Relaxed structures from a DFT study of interstitial Co inside the layer in free-standing monolayer 2H-WS2

They can include metastable forms and reference structures, such as a clean host or a free molecule. Learned potentials proposed many of the starting structures, and made any amorphous part.

A slab (CoS72W36, charge +1, net moment 2 μB), relaxed in HSE06:
109
Lattice="18.9535 0 0 -9.4768 16.4142 0 0 0 19" pbc="T T F"
S 7.416 15.224 7.514
S 6.228 12.64 7.927
S 4.584 15.488 7.927
S 12.59 1.84 8.003
S 15.801 1.905 7.954
S 11.021 4.557 8.037
S 14.196 4.584 7.998
S -3.153 7.318 8.005
S 9.457 7.266 8.037
S 12.623 7.288 8.006
S -4.715 10.025 8.005
S -1.561 10.041 8.025
S 1.581 10.027 8.04
S 4.719 9.991 8.031
S 7.888 9.983 8.003
S 11.068 10.003 7.998
S 3.113 12.74 7.996
S 9.55 12.732 7.954
S -0.003 12.77 8.04
S 1.535 15.506 8.031
S 9.432 1.831 8.078
S 7.861 4.539 8.103
S -1.562 4.617 8.055
S 1.605 4.622 8.1
S 0.016 7.322 8.052
S 3.171 7.293 8.087
S 6.301 7.253 8.078
S -6.259 12.753 8.055
S -3.128 12.767 8.052
S -4.671 15.493 8.1
S -1.575 15.514 8.087
S 6.268 1.834 8.158
S 4.723 4.511 8.158
S 3.108 1.794 8.275
S 0.035 1.882 8.269
S -7.829 15.504 8.269
Co 8.996 16.137 8.513
W 7.859 13.639 9.349
W 6.264 16.401 9.349
W 14.199 2.744 9.535
W 9.475 10.925 9.535
W 4.716 13.665 9.503
W 9.487 0.002 9.631
W 12.609 0.007 9.557
W 11.043 2.74 9.6
W -1.625 2.831 9.641
W -3.183 5.51 9.569
W 0.004 5.54 9.645
W 9.467 5.466 9.62
W 12.622 5.473 9.572
W -1.583 8.229 9.587
W 1.584 8.233 9.624
W 4.745 8.215 9.631
W 7.895 8.194 9.6
W 11.05 8.195 9.572
W 14.211 8.204 9.562
W -6.297 10.903 9.569
W -3.141 10.929 9.587
W 0.01 10.949 9.598
W 3.161 10.945 9.588
W 6.311 10.917 9.557
W -7.837 13.591 9.641
W -4.677 13.648 9.645
W -1.555 13.669 9.624
W 1.582 13.679 9.588
W 7.886 2.732 9.678
W 3.168 5.512 9.687
W 6.309 5.463 9.678
W -3.119 16.401 9.687
W 4.711 2.72 9.751
W 1.536 2.948 9.783
W -6.155 16.27 9.783
W 0.747 0.431 10.345
S 8.083 15.609 10.715
S 6.353 12.814 11.027
S 4.797 15.51 11.027
S 12.651 1.827 11.124
S 15.762 1.76 11.053
S 14.202 4.553 11.116
S -3.18 7.318 11.133
S 12.633 7.294 11.128
S -4.729 10.001 11.133
S 7.908 10.043 11.124
S 11.044 10.023 11.116
S 3.19 12.785 11.124
S 9.405 12.77 11.053
S 9.503 1.823 11.197
S 7.914 4.569 11.219
S 11.067 4.563 11.158
S -1.648 4.666 11.169
S 6.331 7.319 11.197
S 9.485 7.303 11.158
S -0.021 7.365 11.182
S 3.169 7.362 11.209
S -1.572 10.035 11.154
S 1.59 10.061 11.167
S 4.752 10.064 11.158
S -6.259 12.654 11.169
S -3.109 12.713 11.182
S 0.031 12.761 11.167
S -1.517 15.478 11.209
S 1.615 15.498 11.158
S 3.05 1.761 11.309
S 6.333 1.812 11.268
S 4.736 4.579 11.268
S 1.577 4.755 11.298
S -4.571 15.403 11.298
S -0.106 2.237 11.486
S -7.592 15.204 11.486

A slab (CoS72W36, charge +1, net moment 2 μB), relaxed in HSE06:
109
Lattice="18.9535 0 0 -9.4768 16.4142 0 0 0 19" pbc="T T F"
S 0.013 1.831 7.162
S 3.158 1.83 7.172
S 6.316 1.825 7.169
S 9.474 1.825 7.169
S 12.632 1.83 7.172
S 15.777 1.831 7.162
S -1.582 4.57 7.156
S 1.585 4.555 7.172
S 4.738 4.559 7.171
S 7.895 4.56 7.17
S 11.052 4.559 7.171
S 14.205 4.555 7.172
S -3.164 7.294 7.164
S 0.001 7.294 7.164
S 3.16 7.293 7.169
S 6.317 7.293 7.17
S 9.473 7.293 7.17
S 12.63 7.293 7.169
S -4.742 10.028 7.164
S -1.582 10.029 7.162
S 1.579 10.028 7.164
S 4.739 10.027 7.169
S 7.895 10.027 7.172
S 11.052 10.027 7.169
S -6.321 12.762 7.164
S -3.161 12.765 7.162
S -0.002 12.765 7.162
S 3.157 12.762 7.164
S 6.322 12.76 7.172
S 9.468 12.76 7.172
S -7.889 15.495 7.156
S -4.738 15.503 7.164
S -1.582 15.503 7.164
S 1.575 15.503 7.164
S 4.726 15.495 7.156
S 7.895 15.483 7.162
W 3.158 -0.001 8.723
W 6.317 -0.001 8.724
W 9.473 -0.001 8.724
W 12.632 -0.001 8.723
W -1.582 2.745 8.701
W 1.587 2.74 8.738
W 4.74 2.736 8.731
W 7.895 2.736 8.728
W 11.05 2.736 8.731
W 14.203 2.74 8.738
W -0.001 5.471 8.723
W 3.16 5.472 8.731
W 6.317 5.47 8.73
W 9.473 5.47 8.73
W 12.63 5.472 8.731
W 15.791 5.471 8.723
W -1.582 8.206 8.721
W 1.579 8.206 8.724
W 4.737 8.205 8.728
W 7.895 8.204 8.73
W 11.053 8.205 8.728
W 14.212 8.206 8.724
W -3.161 10.941 8.721
W -0.002 10.941 8.721
W 3.157 10.94 8.724
W 6.315 10.937 8.731
W 9.475 10.937 8.731
W 12.633 10.94 8.724
W -4.74 13.677 8.721
W -1.582 13.677 8.721
W 1.577 13.677 8.721
W 4.736 13.675 8.723
W 7.895 13.665 8.739
W 11.054 13.675 8.723
W -9.47 16.407 8.701
W 6.306 16.407 8.701
S -0.025 1.809 10.272
S 3.167 1.819 10.289
S 6.319 1.82 10.286
S 9.471 1.82 10.287
S 12.623 1.819 10.289
S 15.815 1.809 10.273
S -1.582 4.559 10.275
S 1.579 4.568 10.289
S 4.739 4.56 10.29
S 7.895 4.558 10.289
S 11.051 4.56 10.29
S 14.211 4.568 10.289
S -3.161 7.296 10.281
S -0.003 7.296 10.281
S 3.157 7.297 10.287
S 6.315 7.294 10.289
S 9.475 7.294 10.289
S 12.633 7.297 10.287
S -4.739 10.03 10.282
S -1.582 10.03 10.279
S 1.575 10.03 10.282
S 4.733 10.027 10.287
S 7.895 10.026 10.29
S 11.057 10.027 10.287
S -6.318 12.764 10.281
S -3.161 12.765 10.279
S -0.003 12.765 10.279
S 3.154 12.764 10.281
S 6.308 12.758 10.289
S 9.482 12.758 10.289
S -7.899 15.5 10.275
S -4.739 15.499 10.281
S -1.582 15.499 10.282
S 1.576 15.499 10.281
S 4.735 15.5 10.275
S 7.895 15.527 10.273
Co 17.372 0.91 11.844

A slab (CoS72W36, net moment 1 μB), relaxed in HSE06:
109
Lattice="18.9535 0 0 -9.4768 16.4142 0 0 0 19" pbc="T T F"
Co 17.447 0.876 7.516
S 0.119 1.947 8.195
S 15.706 1.875 8.223
S 7.85 15.345 8.195
S 3.2 1.842 8.323
S 6.331 1.83 8.35
S 9.47 1.827 8.349
S 12.605 1.828 8.323
S -1.575 4.608 8.29
S 1.612 4.596 8.333
S 11.048 4.567 8.349
S 14.198 4.588 8.322
S -3.159 7.315 8.335
S 0.009 7.315 8.34
S 12.632 7.304 8.348
S -4.735 10.034 8.344
S -1.576 10.037 8.347
S 11.06 10.022 8.349
S 6.305 12.725 8.332
S 9.485 12.728 8.321
S -6.307 12.758 8.327
S -3.153 12.766 8.341
S -0.001 12.765 8.347
S 3.149 12.753 8.34
S -7.871 15.491 8.281
S -4.722 15.503 8.328
S -1.578 15.503 8.345
S 1.565 15.497 8.336
S 4.701 15.479 8.291
S 4.753 4.572 8.357
S 7.899 4.565 8.362
S 3.169 7.307 8.359
S 6.322 7.296 8.367
S 9.476 7.295 8.361
S 1.582 10.033 8.354
S 4.736 10.021 8.359
S 7.896 10.016 8.356
W 18.943 0.01 9.771
W -1.563 2.76 9.797
W 6.306 16.393 9.799
W 3.164 0.008 9.866
W 6.32 0.002 9.901
W 9.476 0.001 9.904
W 12.632 0 9.876
W 4.751 2.741 9.906
W 7.901 2.738 9.915
W 11.052 2.738 9.901
W 1.615 2.756 9.876
W 14.194 2.752 9.865
W -3.158 5.479 9.876
W 0.005 5.481 9.881
W 3.17 5.483 9.913
W 6.324 5.474 9.924
W 9.479 5.473 9.918
W 12.635 5.479 9.9
W -4.736 8.212 9.903
W -1.577 8.212 9.9
W 1.582 8.212 9.913
W 4.741 8.209 9.924
W 7.901 8.205 9.923
W 11.059 8.208 9.914
W -6.315 10.945 9.9
W -3.158 10.946 9.904
W 0.001 10.946 9.909
W 3.159 10.943 9.913
W 6.316 10.932 9.912
W 9.481 10.934 9.904
W 7.901 13.644 9.874
W -4.738 13.682 9.89
W -1.579 13.681 9.904
W 1.579 13.679 9.901
W 4.735 13.674 9.881
W 11.055 13.675 9.865
S -0.009 1.812 11.349
S 15.818 1.814 11.346
S 7.906 15.521 11.35
S 3.16 1.815 11.443
S 12.646 1.821 11.439
S -1.577 4.531 11.41
S 1.577 4.56 11.449
S 14.225 4.557 11.439
S -6.328 12.783 11.443
S 6.32 12.774 11.448
S 9.487 12.775 11.442
S -7.935 15.527 11.385
S -4.755 15.508 11.444
S 4.766 15.518 11.41
S 6.32 1.82 11.467
S 9.483 1.822 11.467
S 4.741 4.558 11.475
S 7.904 4.558 11.479
S 11.066 4.557 11.466
S -3.154 7.288 11.452
S -0.003 7.288 11.458
S 3.157 7.299 11.478
S 6.322 7.297 11.484
S 9.485 7.296 11.479
S 12.644 7.296 11.466
S -4.737 10.036 11.462
S -1.581 10.032 11.464
S 1.577 10.035 11.471
S 4.737 10.036 11.478
S 7.903 10.035 11.474
S 11.063 10.036 11.466
S -3.165 12.773 11.458
S 0.001 12.772 11.464
S 3.166 12.778 11.458
S -1.581 15.503 11.462
S 1.591 15.507 11.453

A slab (CoS72W36, net moment 1 μB), relaxed in HSE06:
109
Lattice="18.9535 0 0 -9.4768 16.4142 0 0 0 19" pbc="T T F"
Co 9.406 16.377 7.408
S 15.788 1.827 8.445
S 0.015 1.895 8.403
S 9.477 12.759 8.445
S 7.802 15.447 8.366
S -7.829 15.48 8.404
S 3.18 1.836 8.453
S 6.331 1.827 8.47
S 9.48 1.825 8.474
S 12.631 1.824 8.466
S -1.583 4.571 8.464
S 1.593 4.573 8.465
S 4.748 4.569 8.47
S 7.903 4.563 8.474
S 11.058 4.562 8.472
S 14.215 4.566 8.466
S -3.157 7.3 8.471
S 0.003 7.299 8.472
S 3.162 7.3 8.474
S 6.321 7.297 8.474
S 9.48 7.296 8.472
S 12.639 7.297 8.472
S -4.733 10.03 8.471
S -1.577 10.032 8.474
S 1.579 10.031 8.475
S 4.735 10.028 8.472
S 7.895 10.026 8.466
S 11.062 10.027 8.466
S 6.304 12.75 8.457
S -6.309 12.758 8.464
S -3.154 12.767 8.472
S 0 12.766 8.475
S 3.152 12.762 8.47
S -4.72 15.507 8.465
S -1.573 15.502 8.474
S 1.575 15.501 8.472
S 4.717 15.498 8.457
W 3.176 0.021 10.015
W 6.325 0.003 10.03
W 9.479 0.001 10.033
W 12.633 0 10.026
W 15.785 0 9.999
W 1.607 2.74 10.015
W 4.749 2.742 10.023
W 7.904 2.739 10.032
W 11.06 2.737 10.03
W 14.217 2.735 10.016
W 17.366 2.732 10.006
W -3.157 5.475 10.026
W 0.004 5.47 10.023
W 3.166 5.476 10.03
W 6.324 5.475 10.032
W 9.481 5.474 10.032
W 12.639 5.473 10.029
W -4.736 8.208 10.031
W -1.578 8.208 10.032
W 1.582 8.208 10.033
W 4.741 8.208 10.033
W 7.901 8.209 10.03
W 11.059 8.208 10.029
W -6.314 10.942 10.026
W -3.157 10.944 10.032
W 0.001 10.943 10.034
W 3.158 10.942 10.032
W 6.317 10.94 10.026
W 9.477 10.943 10.016
W -4.737 13.682 10.023
W -1.578 13.68 10.033
W 1.579 13.678 10.032
W 4.736 13.677 10.019
W 7.893 13.669 9.999
W 11.049 13.672 10.007
W 9.467 16.41 9.994
S 0.008 1.81 11.545
S -7.906 15.516 11.545
S 7.906 15.507 11.546
S 3.167 1.828 11.578
S 6.322 1.827 11.588
S 9.483 1.826 11.591
S 12.644 1.825 11.583
S 15.801 1.82 11.566
S -1.576 4.549 11.575
S 1.584 4.556 11.581
S 4.744 4.561 11.588
S 7.903 4.562 11.591
S 11.062 4.561 11.589
S 14.22 4.555 11.582
S -3.157 7.294 11.589
S 0.002 7.29 11.587
S 3.162 7.296 11.591
S 6.323 7.299 11.591
S 9.481 7.299 11.589
S 12.638 7.296 11.588
S -4.738 10.033 11.589
S -1.579 10.031 11.591
S 1.58 10.031 11.592
S 4.741 10.033 11.59
S 7.903 10.037 11.583
S 11.055 10.037 11.582
S -6.325 12.774 11.576
S -3.163 12.77 11.587
S 0.001 12.767 11.592
S 3.163 12.769 11.587
S 6.322 12.772 11.576
S 9.477 12.773 11.567
S -4.74 15.507 11.581
S -1.577 15.504 11.591
S 1.583 15.503 11.59
S 4.745 15.503 11.575

A slab (CoS72W36, charge -1, net moment 2 μB), relaxed in HSE06:
109
Lattice="18.9535 0 0 -9.4768 16.4142 0 0 0 19" pbc="T T F"
Co 0.083 0.046 7.421
S 3.16 1.824 8.441
S 15.785 1.837 8.445
S -0.013 1.916 8.381
S 9.484 12.752 8.445
S -7.823 15.445 8.38
S 7.851 15.476 8.408
S 6.324 1.823 8.459
S 9.478 1.825 8.466
S 12.629 1.827 8.462
S -1.588 4.579 8.455
S 1.587 4.577 8.455
S 4.74 4.565 8.459
S 7.898 4.56 8.465
S 11.056 4.561 8.467
S 14.212 4.57 8.463
S -3.157 7.302 8.467
S 0.002 7.305 8.465
S 3.161 7.302 8.465
S 6.32 7.295 8.466
S 9.478 7.295 8.467
S 12.637 7.296 8.468
S -4.732 10.029 8.467
S -1.576 10.033 8.469
S 1.583 10.034 8.468
S 4.739 10.031 8.466
S 7.896 10.024 8.462
S 11.063 10.023 8.463
S -6.305 12.75 8.455
S -3.15 12.763 8.465
S 0.005 12.768 8.468
S 3.16 12.767 8.466
S 6.319 12.756 8.459
S -4.72 15.5 8.455
S -1.573 15.501 8.465
S 1.58 15.503 8.466
S 4.73 15.509 8.459
W 0.023 0.013 9.988
W 6.323 0 10.017
W 9.479 0.001 10.022
W 12.635 0.004 10.019
W 15.791 0.022 10.003
W 1.579 2.739 9.994
W 4.738 2.735 10.006
W 7.896 2.736 10.019
W 11.056 2.738 10.021
W 14.212 2.742 10.012
W 17.361 2.748 10
W -3.16 5.478 10.019
W 0 5.475 10.013
W 3.162 5.476 10.017
W 6.318 5.471 10.019
W 9.477 5.472 10.022
W 12.635 5.473 10.022
W -4.736 8.209 10.024
W -1.577 8.21 10.023
W 1.583 8.211 10.022
W 4.74 8.209 10.022
W 7.899 8.206 10.021
W 11.057 8.206 10.022
W -6.312 10.939 10.019
W -3.155 10.943 10.023
W 0.004 10.945 10.024
W 3.163 10.945 10.022
W 6.321 10.941 10.018
W 9.48 10.937 10.011
W -4.735 13.676 10.013
W -1.575 13.68 10.022
W 1.583 13.681 10.022
W 4.746 13.683 10.013
W 7.914 13.665 10.003
W 11.061 13.662 10
W -6.315 16.412 9.993
S -0.004 1.818 11.539
S -7.905 15.502 11.539
S 7.917 15.514 11.532
S 3.151 1.819 11.553
S 6.312 1.824 11.569
S 9.476 1.827 11.576
S 12.638 1.827 11.573
S 15.796 1.827 11.562
S -1.579 4.56 11.569
S 1.579 4.554 11.563
S 4.736 4.554 11.569
S 7.895 4.558 11.576
S 11.057 4.56 11.578
S 14.216 4.561 11.574
S -3.156 7.297 11.579
S 0.003 7.295 11.575
S 3.16 7.295 11.577
S 6.32 7.293 11.576
S 9.477 7.296 11.578
S 12.636 7.295 11.579
S -4.736 10.033 11.579
S -1.576 10.033 11.579
S 1.585 10.033 11.579
S 4.743 10.034 11.577
S 7.901 10.032 11.573
S 11.058 10.031 11.574
S -6.317 12.768 11.569
S -3.158 12.769 11.575
S 0.005 12.77 11.579
S 3.168 12.772 11.573
S 6.33 12.773 11.566
S 9.481 12.766 11.562
S -4.743 15.505 11.563
S -1.579 15.504 11.577
S 1.584 15.505 11.577
S 4.75 15.51 11.566

A slab (CoS72W36, charge -1), relaxed in HSE06:
109
Lattice="18.9535 0 0 -9.4768 16.4142 0 0 0 19" pbc="T T F"
S 0.083 2.312 7.712
S 7.709 15.226 7.871
S 15.749 1.848 7.959
S -1.592 4.779 7.99
S 4.614 15.415 8.011
S 3.195 1.811 8.068
S 6.328 1.82 8.117
S 9.464 1.819 8.116
S 12.602 1.816 8.066
S 4.75 4.576 8.13
S 7.897 4.563 8.139
S 11.047 4.567 8.119
S 14.203 4.605 8.073
S 1.624 4.676 8.083
S 12.631 7.313 8.14
S -3.169 7.367 8.125
S 0.012 7.38 8.124
S -6.297 12.729 8.148
S 3.126 12.727 8.131
S 6.289 12.682 8.13
S 9.507 12.701 8.14
S -3.156 12.76 8.148
S -0.013 12.759 8.144
S -7.842 15.411 8.102
S -4.719 15.478 8.122
S -1.584 15.489 8.127
S 1.539 15.478 8.109
S 3.171 7.33 8.153
S 6.319 7.296 8.165
S 9.474 7.292 8.158
S -4.736 10.041 8.155
S 1.576 10.045 8.158
S 4.73 10.011 8.165
S 7.898 10.004 8.168
S 11.062 10.011 8.163
S -1.582 10.059 8.151
Co 17.742 0.802 8.265
W -1.562 2.949 9.447
W 1.598 2.781 9.547
W 6.203 16.317 9.49
W 14.218 2.74 9.577
W -3.155 5.521 9.642
W -0.01 5.539 9.637
W 9.524 16.259 9.631
W 3.142 16.392 9.631
W 4.738 2.73 9.66
W 7.898 2.731 9.684
W 11.057 2.728 9.657
W 3.17 5.498 9.688
W 6.32 5.464 9.706
W 9.48 5.461 9.699
W 12.64 5.472 9.668
W -4.743 8.221 9.705
W -1.58 8.24 9.701
W 1.584 8.23 9.713
W 4.739 8.204 9.728
W 7.899 8.19 9.726
W 11.059 8.193 9.717
W -6.31 10.927 9.721
W 3.152 10.936 9.719
W 6.307 10.91 9.72
W 9.482 10.913 9.721
W -3.158 10.95 9.718
W -0.005 10.954 9.717
W -7.869 13.633 9.705
W 7.892 13.613 9.651
W -4.731 13.668 9.703
W -1.582 13.68 9.703
W 1.566 13.672 9.691
W 4.705 13.659 9.659
W -6.313 16.4 9.651
W -3.155 16.412 9.679
W -0.009 16.411 9.678
S -0.028 1.823 10.991
S 15.865 1.811 11.002
S 7.85 15.481 11.118
S 3.11 1.836 11.171
S 6.306 1.822 11.233
S 9.49 1.822 11.232
S 12.679 1.82 11.173
S 1.558 4.541 11.177
S 4.729 4.538 11.243
S 11.077 4.537 11.231
S 14.239 4.524 11.18
S -1.575 4.594 11.189
S -3.16 7.298 11.246
S 6.307 12.765 11.232
S -4.742 15.517 11.231
S -1.582 15.513 11.248
S 1.584 15.514 11.226
S 4.729 15.5 11.192
S 7.902 4.541 11.256
S -0.003 7.306 11.251
S 3.151 7.291 11.276
S 6.318 7.274 11.281
S 9.484 7.27 11.274
S 12.646 7.269 11.258
S -4.732 10.026 11.279
S -1.581 10.041 11.277
S 1.573 10.041 11.281
S 4.729 10.025 11.288
S 7.896 10.014 11.284
S 11.063 10.01 11.282
S -6.299 12.749 11.274
S -3.156 12.777 11.271
S -0.002 12.781 11.267
S 3.154 12.776 11.254
S 9.469 12.756 11.252
S -7.823 15.462 11.285

A slab (CoS72W36, charge +2, net moment 1 μB), relaxed in rev-vdW-DF2:
109
Lattice="19.0394 0 0 -9.5197 16.4886 0 0 0 19" pbc="T T F"
S -1.58 4.724 7.785
S -7.806 15.506 7.785
S 3.212 1.846 7.854
S 6.368 1.84 7.851
S 9.522 1.834 7.871
S 12.693 1.818 7.923
S 0.037 1.853 7.933
S 1.618 4.607 7.854
S 4.782 4.593 7.855
S 7.945 4.587 7.858
S 11.109 4.576 7.879
S 14.276 4.559 7.904
S -3.191 7.35 7.869
S 3.191 7.343 7.851
S 6.359 7.335 7.857
S 9.52 7.329 7.862
S 12.687 7.325 7.866
S 0.017 7.369 7.853
S -4.762 10.075 7.856
S -1.592 10.081 7.853
S 1.581 10.08 7.855
S 4.763 10.077 7.87
S 7.931 10.081 7.879
S 11.1 10.073 7.866
S -6.336 12.799 7.869
S -3.173 12.818 7.853
S -0.011 12.818 7.863
S 3.142 12.791 7.89
S 6.334 12.832 7.923
S 9.5 12.832 7.903
S 4.617 15.49 7.872
S -4.716 15.567 7.853
S -1.586 15.565 7.855
S 1.542 15.562 7.89
S 15.912 1.777 8.096
S 7.909 15.639 8.095
W 6.369 0.006 9.432
W 1.643 2.78 9.429
W 4.789 2.758 9.432
W 7.937 2.758 9.439
W 0.026 5.546 9.436
W 3.196 5.516 9.432
W 6.362 5.505 9.435
W 9.519 5.501 9.444
W 4.771 8.243 9.439
W 7.937 8.241 9.444
W 11.102 8.242 9.442
W -1.586 8.261 9.435
W 1.603 8.261 9.432
W 14.266 8.258 9.442
W -3.177 10.991 9.435
W -0.01 10.987 9.438
W 12.698 10.974 9.442
W -4.745 13.733 9.435
W -1.597 13.734 9.438
W -6.29 16.486 9.436
W 9.484 0 9.452
W 11.09 2.748 9.466
W 14.244 2.761 9.523
W -1.538 3.104 9.467
W -3.174 5.528 9.459
W 12.689 5.505 9.457
W 3.155 10.961 9.451
W 6.338 10.978 9.466
W 9.525 10.985 9.457
W -7.906 13.724 9.459
W 1.551 13.72 9.462
W 4.695 13.687 9.504
W 7.926 13.703 9.523
W -9.188 16.353 9.467
W 3.094 16.459 9.505
W 5.962 16.266 9.619
Co 17.397 0.884 9.889
S 3.215 1.846 11.01
S 6.36 1.838 11.015
S 9.494 1.836 11.032
S 0.052 1.862 11.036
S 1.62 4.61 11.01
S 4.78 4.592 11.009
S 7.935 4.588 11.019
S 11.093 4.593 11.031
S 3.185 7.337 11.015
S 6.354 7.326 11.019
S 9.519 7.328 11.023
S 12.686 7.34 11.026
S -3.185 7.37 11.02
S 0.022 7.372 11.012
S -4.757 10.078 11.021
S -1.595 10.08 11.017
S 1.568 10.065 11.024
S 4.751 10.052 11.032
S 7.937 10.059 11.03
S 11.113 10.064 11.026
S -6.316 12.794 11.02
S -3.174 12.816 11.017
S -0.033 12.805 11.027
S -4.711 15.57 11.012
S -1.606 15.562 11.024
S 12.636 1.835 11.07
S 14.266 4.616 11.053
S -1.56 4.755 11.111
S 3.103 12.752 11.053
S 6.321 12.774 11.07
S 9.544 12.795 11.052
S -7.769 15.508 11.111
S 1.489 15.548 11.053
S 15.779 1.824 11.162
S 4.511 15.429 11.215
S 7.882 15.502 11.161

A slab (CoS72W36, charge +1), relaxed in rev-vdW-DF2:
109
Lattice="19.0394 0 0 -9.5197 16.4886 0 0 0 19" pbc="T T F"
S 7.636 15.401 7.519
S 12.669 1.844 7.844
S 14.27 4.579 7.845
S -3.17 7.331 7.832
S 12.676 7.318 7.833
S 7.931 10.05 7.844
S -4.756 10.078 7.833
S -1.58 10.08 7.84
S 11.101 10.069 7.845
S 6.293 12.746 7.796
S 3.142 12.807 7.82
S 4.665 15.566 7.796
S 9.48 1.841 7.897
S 15.904 1.888 7.856
S -1.557 4.581 7.928
S 7.898 4.56 7.923
S 11.078 4.575 7.863
S 0.011 7.327 7.88
S 3.181 7.311 7.905
S 6.334 7.289 7.897
S 9.501 7.306 7.863
S 4.749 10.046 7.85
S 1.587 10.067 7.851
S -3.169 12.835 7.88
S -0.008 12.83 7.851
S 9.587 12.83 7.856
S -6.331 12.85 7.929
S -1.598 15.589 7.906
S 1.555 15.579 7.85
S 6.286 1.843 7.993
S 4.739 4.522 7.993
S 1.599 4.585 7.962
S -4.75 15.581 7.963
S 0.035 1.809 8.181
S 3.108 1.795 8.164
S -7.936 15.615 8.181
Co 9.062 16.224 8.911
W 7.891 13.733 9.302
W 6.319 16.456 9.301
W 12.669 0.006 9.412
W 11.098 2.75 9.444
W 14.267 2.742 9.419
W 12.681 5.494 9.421
W 15.843 5.522 9.427
W 7.93 8.236 9.444
W 11.099 8.235 9.421
W 14.27 8.239 9.402
W -1.593 8.259 9.423
W -3.163 10.98 9.423
W 0.004 10.995 9.423
W 3.172 10.994 9.419
W 6.34 10.969 9.412
W 9.508 10.985 9.419
W 12.703 10.959 9.427
W 1.587 13.739 9.419
W 4.735 13.726 9.374
W 9.53 0.001 9.462
W 7.926 2.745 9.517
W 3.181 5.531 9.536
W 6.34 5.491 9.517
W 9.511 5.491 9.459
W 0.009 5.552 9.513
W 1.588 8.264 9.455
W 4.765 8.252 9.462
W -4.707 13.721 9.513
W -1.568 13.732 9.455
W -3.139 16.478 9.536
W 4.743 2.738 9.625
W 17.416 2.806 9.564
W 11.138 13.68 9.564
W 1.548 2.944 9.713
W -6.196 16.357 9.713
W 0.785 0.453 10.539
S 8.038 15.633 10.777
S 6.347 12.842 10.937
S 4.775 15.564 10.937
S 12.693 1.826 11.003
S 15.825 1.777 10.995
S 11.114 4.583 11.017
S 14.261 4.578 10.995
S 9.526 7.333 11.017
S 12.69 7.326 10.99
S -3.196 7.354 10.992
S -0.022 7.406 11.042
S -4.749 10.044 10.992
S -1.581 10.079 11
S 1.59 10.104 11.011
S 4.76 10.102 11.011
S 7.928 10.079 11.003
S 11.095 10.061 10.995
S -3.117 12.767 11.042
S 0.026 12.814 11.011
S 3.184 12.83 10.985
S 9.451 12.816 10.995
S 1.609 15.56 11.011
S 6.384 1.82 11.138
S 9.547 1.826 11.05
S 4.768 4.618 11.137
S 7.953 4.591 11.074
S -1.659 4.704 11.059
S 3.183 7.402 11.06
S 6.355 7.355 11.05
S -6.276 12.7 11.059
S -1.518 15.545 11.06
S 3.115 1.799 11.246
S 1.6 4.802 11.19
S -4.561 15.473 11.191
S -0.097 2.344 11.481
S -7.539 15.233 11.481

A slab (CoS72W36, net moment 1 μB), relaxed in rev-vdW-DF2:
109
Lattice="19.0394 0 0 -9.5197 16.4886 0 0 0 19" pbc="T T F"
S 7.598 15.379 7.5
S 6.287 12.741 7.83
S 4.657 15.563 7.831
S 9.479 1.838 7.941
S 12.666 1.842 7.884
S 15.901 1.89 7.884
S 11.078 4.575 7.905
S 14.272 4.585 7.885
S -3.167 7.337 7.878
S 0.012 7.335 7.925
S 6.331 7.29 7.941
S 9.501 7.306 7.905
S 12.679 7.32 7.878
S 4.745 10.045 7.895
S 7.928 10.048 7.883
S -4.75 10.077 7.878
S -1.576 10.082 7.888
S 1.586 10.069 7.899
S 11.107 10.067 7.884
S -3.162 12.832 7.925
S -0.007 12.828 7.899
S 3.139 12.805 7.866
S 9.587 12.826 7.883
S 1.552 15.576 7.895
S 6.286 1.838 8.033
S 4.735 4.525 8.033
S -1.558 4.597 7.956
S 1.596 4.598 7.994
S 7.896 4.559 7.966
S 3.179 7.315 7.951
S -6.318 12.841 7.956
S -4.74 15.572 7.994
S -1.596 15.584 7.951
S 0.024 1.807 8.202
S 3.105 1.793 8.198
S -7.943 15.606 8.202
Co 9.026 16.204 8.865
W 7.892 13.729 9.32
W 6.316 16.458 9.32
W 14.274 8.241 9.448
W 4.737 13.727 9.411
W 9.529 -0.001 9.507
W 12.669 0.003 9.452
W 11.097 2.748 9.485
W 14.268 2.744 9.451
W 9.511 5.491 9.5
W 12.682 5.495 9.462
W 15.847 5.524 9.468
W 7.929 8.236 9.485
W 11.1 8.236 9.462
W -1.591 8.262 9.47
W 1.588 8.267 9.502
W 4.764 8.253 9.507
W -3.16 10.979 9.47
W 0.006 10.996 9.472
W 3.171 10.994 9.466
W 6.337 10.97 9.452
W 9.511 10.984 9.451
W 12.708 10.962 9.468
W -1.566 13.73 9.502
W 1.587 13.738 9.466
W 7.923 2.742 9.557
W -1.621 2.821 9.582
W 3.174 5.532 9.577
W 6.337 5.491 9.557
W 0.008 5.556 9.552
W -7.888 13.674 9.582
W -4.704 13.718 9.552
W -3.142 16.472 9.577
W 4.738 2.736 9.658
W 1.538 2.953 9.736
W -6.193 16.344 9.736
W 0.776 0.448 10.454
S 8.046 15.638 10.805
S 12.698 1.827 11.039
S 15.83 1.772 11.014
S 14.264 4.575 11.032
S 12.69 7.327 11.031
S -3.194 7.353 11.037
S -4.749 10.046 11.037
S -1.58 10.08 11.049
S 7.931 10.083 11.039
S 11.094 10.066 11.032
S 3.189 12.834 11.029
S 9.45 12.823 11.014
S 6.357 12.85 10.969
S 4.787 15.569 10.969
S 9.546 1.827 11.092
S 7.95 4.59 11.113
S 11.114 4.582 11.057
S -1.654 4.695 11.098
S 9.525 7.334 11.057
S -0.021 7.404 11.086
S 3.182 7.399 11.104
S 6.355 7.354 11.092
S 1.592 10.105 11.059
S 4.763 10.104 11.055
S -6.281 12.708 11.098
S -3.118 12.768 11.086
S 0.028 12.815 11.059
S -1.521 15.545 11.105
S 1.612 15.561 11.055
S 6.377 1.818 11.175
S 4.763 4.613 11.175
S 1.592 4.793 11.231
S -4.573 15.47 11.231
S 3.112 1.797 11.26
S -0.104 2.301 11.5
S -7.58 15.248 11.5
